Relaxed surfaces of CaPt3O6 (Immm)

Miller indices refer to the conventional cell with roughly a = 3.2 Å, b = 19.6 Å, c = 7.2 Å. A slab's termination, or an adsorbate's site, needn't be the most stable one. Unless it was free, the lattice is the bulk crystal's, which may come from another functional.

A (011) slab (8 Ca, 48 O and 24 Pt atoms), relaxed in r2SCAN:
80
Lattice="3.1416 0 0 0 21.3826 0 0 0 28.8122" pbc="T T F"
O 0 14.445 6.62
Pt 1.571 15.369 7.295
O 1.571 3.811 7.747
Pt 0 5.018 7.74
O 1.571 6.25 7.797
O 0 16.365 8.017
Pt 1.571 2.011 8.445
O 1.571 9.242 8.782
O 0 19.276 8.827
O 1.571 0.154 9.02
Ca 0 7.72 9.04
Ca 1.571 17.811 9.179
O 0 11.724 9.671
Pt 0 20.774 10.024
Pt 1.571 10.534 10.215
O 0 3.763 10.566
O 1.571 14.422 10.552
O 1.571 6.522 10.891
O 0 9.409 10.899
Pt 1.571 2.494 10.959
O 1.571 19.859 10.975
Pt 0 13.235 11.128
O 0 17.083 11.085
O 0 1.151 11.382
Pt 0 5.506 11.732
O 1.571 12.014 11.754
Pt 1.571 16.06 11.878
O 1.571 4.509 12.495
Ca 1.571 8.632 12.569
O 0 14.976 12.583
Ca 0 19.176 12.648
O 0 7.071 13.033
O 1.571 17.583 13.244
O 1.571 2.071 13.4
Pt 0 0.816 13.549
O 0 12.67 13.737
O 1.571 20.886 13.676
O 0 10.156 13.775
Pt 1.571 11.465 13.802
Pt 1.571 3.825 14.307
Pt 0 14.43 14.505
Pt 0 6.79 15.01
O 1.571 8.099 15.037
O 1.571 5.585 15.075
O 0 18.752 15.137
Pt 1.571 17.439 15.263
O 0 16.184 15.412
O 0 0.673 15.568
O 1.571 11.185 15.779
O 1.571 3.279 16.23
Ca 0 9.624 16.244
Ca 1.571 20.462 16.164
O 0 13.746 16.317
Pt 0 2.196 16.935
O 0 6.241 17.059
Pt 1.571 12.75 17.08
O 1.571 17.104 17.431
O 1.571 1.173 17.727
Pt 1.571 5.021 17.684
O 0 19.779 17.837
O 1.571 8.846 17.913
O 0 11.734 17.921
Pt 0 15.761 17.854
O 1.571 14.492 18.246
O 0 3.833 18.26
Pt 0 7.721 18.598
Pt 1.571 18.864 18.788
O 1.571 6.532 19.141
Ca 0 0.445 19.633
Ca 1.571 10.536 19.772
O 0 18.101 19.793
O 0 9.014 20.03
O 1.571 20.362 19.985
Pt 0 16.244 20.367
O 1.571 1.89 20.795
O 0 12.005 21.015
Pt 1.571 13.237 21.072
O 0 14.444 21.065
Pt 0 2.886 21.517
O 1.571 3.81 22.192

A (011) slab (4 Ca, 24 O and 12 Pt atoms), relaxed in r2SCAN with the first 17 atoms held:
40
Lattice="3.1416 0 0 1.5708 10.6913 0 0 0 29.2264" pbc="T T F"
O 1.571 3 11.79
O 1.571 8.737 12.052
Ca 3.142 7.177 12.622
O 1.571 0.521 12.696
Pt 1.571 10.203 13.428
O 3.142 3.878 13.829
O 3.142 9.157 14.243
Pt 1.571 2.521 14.324
O 1.571 6.577 14.406
O 3.142 1.165 14.82
Pt 3.142 5.531 15.221
O 1.571 4.522 15.953
Ca 1.571 8.557 16.027
O 3.142 6.997 16.597
O 1.571 2.043 16.859
Pt 3.142 0.799 16.951
O 3.142 10.166 17.003
O 1.571 4.267 7.689
Pt 3.142 3.21 8.407
O 1.571 2.078 8.973
Ca 1.571 6.071 9.237
O 3.142 4.592 9.839
O 3.142 7.657 9.82
O 3.142 10.234 9.804
Pt 1.571 9 9.915
Pt 1.571 1.256 10.792
O 1.571 5.58 11.722
Pt 3.142 4.254 11.771
Pt 1.571 3.777 17.753
O 1.571 5.508 18.615
Pt 3.142 6.725 18.68
O 1.571 8.071 18.836
O 3.142 0.531 18.932
O 1.571 3.024 19.537
Ca 3.142 9.765 19.511
Pt 3.142 2.044 20.31
O 3.142 6.197 20.711
O 1.571 1.023 21.06
Pt 1.571 4.942 21.149
O 3.142 3.696 21.576

A (001) slab (6 Ca, 36 O and 18 Pt atoms), relaxed in r2SCAN:
60
Lattice="3.1416 0 0 0 20.0823 0 0 0 26.7664" pbc="T T F"
O 0 6.133 7.736
O 0 13.949 7.736
Pt 1.571 7.379 8.014
Pt 1.571 12.703 8.014
O 0 8.646 8.099
O 0 11.436 8.099
Pt 0 10.041 9.514
Pt 1.571 0 9.746
O 0 1.339 9.774
Ca 0 4.962 9.777
Ca 0 15.12 9.777
O 0 18.743 9.774
O 1.571 6.564 9.851
O 1.571 13.518 9.851
O 1.571 3.682 10.965
O 0 8.736 11.042
O 0 11.346 11.042
O 1.571 16.4 10.965
Pt 0 2.465 11.54
Pt 1.571 7.566 11.535
Pt 1.571 12.517 11.535
Pt 0 17.617 11.54
O 1.571 1.331 11.982
O 0 6.306 11.971
O 0 13.777 11.971
O 1.571 18.751 11.982
Pt 1.571 0 13.383
O 0 3.455 13.383
Ca 1.571 5.067 13.383
O 1.571 8.653 13.383
Pt 0 10.041 13.383
O 1.571 11.429 13.383
Ca 1.571 15.015 13.383
O 0 16.628 13.383
O 1.571 1.331 14.784
O 0 6.306 14.795
O 0 13.777 14.795
O 1.571 18.751 14.784
Pt 0 2.465 15.226
Pt 1.571 7.566 15.232
Pt 1.571 12.517 15.232
Pt 0 17.617 15.226
O 0 8.736 15.724
O 0 11.346 15.724
O 1.571 3.682 15.801
O 1.571 16.4 15.801
O 1.571 6.564 16.916
O 1.571 13.518 16.916
Pt 1.571 0 17.02
O 0 1.339 16.993
Ca 0 4.962 16.989
Ca 0 15.12 16.989
O 0 18.743 16.993
Pt 0 10.041 17.253
O 0 8.646 18.667
O 0 11.436 18.667
Pt 1.571 7.379 18.752
Pt 1.571 12.703 18.752
O 0 6.133 19.031
O 0 13.949 19.031

A (021) slab (8 Ca, 48 O and 24 Pt atoms), relaxed in r2SCAN:
80
Lattice="3.1416 0 0 0 24.8788 0 0 0 26.002" pbc="T T F"
O 0 13.841 7.433
O 1.571 5.457 7.748
O 0 8.197 7.704
O 1.571 11.065 7.658
O 1.571 1.938 7.965
O 1.571 20.544 8.021
Pt 0 0.699 8.144
Pt 0 19.285 8.073
O 1.571 17.975 8.16
Pt 1.571 13.068 8.414
Ca 0 16.276 8.354
O 1.571 24.37 8.387
Ca 0 4.061 8.484
Pt 1.571 7.218 8.601
Pt 0 10.122 8.578
Pt 1.571 22.386 8.569
O 1.571 14.94 9.264
O 0 12.183 9.396
O 1.571 9.148 9.548
O 0 6.395 9.612
O 1.571 3.708 10.498
O 1.571 22.639 10.588
O 0 20.142 10.687
O 0 16.703 10.772
O 0 1.035 10.977
O 0 10.416 11.243
Pt 1.571 15.444 11.222
Ca 1.571 6.233 11.437
Pt 0 12.329 11.393
Ca 1.571 18.757 11.396
Pt 0 3.009 11.623
O 0 14.278 11.634
Pt 0 21.836 11.643
Pt 1.571 9.298 11.673
Pt 1.571 24.857 11.768
O 0 8.053 12.068
O 0 4.917 12.38
O 0 23.757 12.631
O 1.571 2.296 12.66
O 1.571 21.09 12.708
O 0 12.311 13.342
O 0 18.395 13.294
O 1.571 15.728 13.371
O 1.571 9.689 13.622
O 1.571 6.553 13.934
Pt 0 14.628 14.234
Pt 0 5.309 14.329
O 1.571 0.329 14.368
Pt 1.571 11.597 14.379
Pt 1.571 17.65 14.359
Pt 1.571 2.277 14.609
Ca 0 8.373 14.565
Ca 0 20.728 14.606
O 1.571 4.191 14.759
Pt 0 24.041 14.78
O 1.571 13.571 15.025
O 1.571 22.782 15.23
O 1.571 19.344 15.316
O 0 16.846 15.414
O 0 10.898 15.504
O 1.571 8.211 16.39
O 0 5.459 16.454
O 1.571 2.424 16.606
O 0 24.546 16.738
Pt 1.571 4.485 17.424
Pt 0 7.389 17.401
Pt 0 17.1 17.433
Ca 1.571 10.546 17.518
Pt 0 1.539 17.588
O 0 15.115 17.615
Ca 1.571 23.21 17.648
O 0 21.51 17.842
Pt 1.571 13.908 17.858
Pt 1.571 20.2 17.929
O 0 12.668 18.037
O 0 18.941 17.981
O 0 3.542 18.344
O 1.571 6.409 18.298
O 0 9.15 18.254
O 1.571 0.765 18.569

A (031) slab (6 Ca, 36 O and 18 Pt atoms), relaxed in r2SCAN with the first 27 atoms held:
60
Lattice="3.1416 0 0 1.5708 14.904 0 0 0 29.8703" pbc="T T F"
Pt 3.142 5.737 11.81
O 3.142 11.271 11.793
O 1.571 0.749 12.457
Pt 1.571 2.713 12.462
O 1.571 4.677 12.467
O 1.571 9.059 13.131
Pt 1.571 14.593 13.113
Ca 1.571 11.564 13.652
O 3.142 13.442 13.772
O 3.142 6.399 13.868
Pt 3.142 8.509 14.337
O 1.571 2.899 14.417
Pt 1.571 5.426 14.935
O 3.142 10.445 14.879
O 3.142 0.407 14.991
Pt 3.142 2.343 15.533
O 1.571 7.953 15.453
O 3.142 4.453 16.002
O 1.571 12.314 16.098
Ca 3.142 14.192 16.219
O 1.571 1.793 16.739
Pt 3.142 11.163 16.757
O 1.571 6.175 17.404
Pt 1.571 8.139 17.409
O 1.571 10.103 17.413
Pt 3.142 5.115 18.06
O 1.571 14.485 18.078
O 3.142 9.859 7.228
Pt 1.571 9.116 8.124
O 1.571 3.613 8.296
Ca 1.571 6.133 8.867
O 3.142 7.94 8.86
O 3.142 0.928 9.02
Pt 3.142 3.009 9.409
O 3.142 12.577 9.496
Pt 1.571 0.004 9.982
O 3.142 4.988 9.953
O 1.571 9.983 10.026
O 1.571 2.41 10.526
Pt 1.571 11.923 10.574
O 1.571 13.976 11.079
O 1.571 6.886 11.162
Ca 3.142 8.849 11.219
Ca 3.142 2.009 18.664
O 1.571 3.982 18.75
O 3.142 11.845 18.82
O 1.571 8.398 19.316
Pt 3.142 13.961 19.279
O 1.571 0.94 19.792
O 3.142 5.912 19.911
Pt 1.571 10.896 19.878
Pt 3.142 7.922 20.446
O 1.571 13.55 20.511
O 3.142 9.979 20.82
Ca 1.571 5.16 21.321
O 1.571 7.456 21.622
Pt 1.571 14.685 22.084
O 3.142 3.782 22.32
Pt 1.571 2.58 22.748
O 3.142 1.396 23.075
